Relaxed structures: Im-3m Na(100) on I4/mmm Ba2ZrO4(001)

1 cell of Na(100) on 1 of Ba2ZrO4(001), with [010] along [010]; the film is strained by +0.0% and +0.0% in the plane and +0.5% along its normal. The learned potential PET-MAD placed the film on the substrate, for up to three pairs of terminations. DFT then relaxed up to 6 Å on each side of the interface, with the rest of the substrate held and the rest of the film rigid, and the same atoms of each slab alone.

The interface (Ba6Na6O12Zr3), relaxed in r2SCAN+rVV10:
27
Lattice="4.1816 0 0 0 4.1816 0 0 0 44.8" pbc="T T F"
O 4.17 0.004 7.247
Ba 2.094 2.093 7.365
Zr 4.179 0.002 9.311
O 4.175 2.093 9.317
O 2.086 4.179 9.315
Ba 2.088 2.091 11.32
O 4.176 0.008 11.462
O 2.091 2.091 13.925
Ba 0 0 14.061
O 2.091 0 16.043
O 0 2.091 16.043
Zr 2.091 2.091 16.043
Ba 0 0 18.026
O 2.091 2.091 18.162
O 4.181 4.18 20.635
Ba 2.089 2.09 20.771
O 4.18 2.089 22.764
O 2.089 4.18 22.764
Zr 4.18 4.18 22.766
Ba 2.087 2.088 24.729
O 0 4.18 24.849
Na 4.178 4.179 27.172
Na 2.085 2.087 29.325
Na 4.173 4.178 31.603
Na 2.08 2.087 33.886
Na 4.162 4.168 35.974
Na 2.073 2.081 38.09

The strained slab of Im-3m Na(100) alone (Na6), relaxed in r2SCAN+rVV10:
6
Lattice="4.1816 0 0 0 4.1816 0 0 0 24" pbc="T T F"
Na 4.166 0 6.551
Na 2.074 2.09 8.692
Na 4.163 4.179 10.859
Na 2.073 2.088 13.052
Na 4.155 4.168 15.139
Na 2.065 2.081 17.256
